Crystal record: K4InI5 (I4/m)

K4InI5 was derived from K4InBr5 (I4/m; itself a constructed crystal) by replacing Br by I.

Method
Our DFT code relaxed the cell in r2SCAN, with our DFT code's soft PAW datasets, plane waves to 500 eV, Gaussian smearing of 0.02 eV. That geometry also served for the hybrid HSE06 (VASP). A copy was also relaxed with PBEsol (our DFT code).

Computing times, on virtual CPUs of a shared AMD EPYC server
Method | k-points | One run
r2SCAN (our DFT code) | 5×5×5 | 75 s on 1 CPU
PBEsol (our DFT code) | 5×5×5 | 46 s on 1 CPU
SCAN (GPAW) | 5×5×5 | not given
SCAN0 (VASP) | 3×3×3 | not given
HSE06 (VASP) | 3×3×3 | not given
One run is the wall time to compute the 10-atom cell from scratch, at fixed geometry with those k-points, plus any analysis of its bands, orbitals and charges, which differs between methods.

Spin-orbit coupling is left out of the properties listed below, though the crystal holds I. The formation energy's elemental references include the I2 molecule.

Structure
The crystal is tetragonal (I4/m). Its primitive cell in extended XYZ format, in Å:
10
Lattice="-5.5973 5.5973 3.5327 5.5973 -5.5973 3.5327 5.5973 5.5973 -3.5327" pbc="T T T"
K 4.472 2.246 0
K 1.125 3.351 3.533
K 2.246 6.723 0
K 3.351 -1.125 3.533
I 0 0 3.533
I 7.844 1.111 0
I -2.247 4.486 3.533
I 1.111 3.35 0
I 4.486 2.247 3.533
In 0 0 0

Properties
Property | Method and value
Band gap (eV) | r2SCAN gives 3.04, HSE06 gives 3.39, PBEsol gives 2.57
Formation energy (eV/atom) | r2SCAN gives −1.585, PBEsol gives −1.410
Volume per atom (Å³) | r2SCAN gives 44.27, PBEsol gives 42.36
Bulk modulus (GPa) | PBEsol gives 13
Harmonic-mean electron mass (m_e) | r2SCAN gives 0.445, PBEsol gives 0.415

In r2SCAN the gap is nearly direct; the valence edge is mainly I p and In s; the conduction edge is mainly In p. SCAN0 typically makes a semiconductor's gap 0.7 eV too wide. The hybrid SCAN0 in the program VASP disagrees on the band gap, giving 4.30 eV.

Stability
At 0 K, r2SCAN finds a vibration that is very soft or unstable.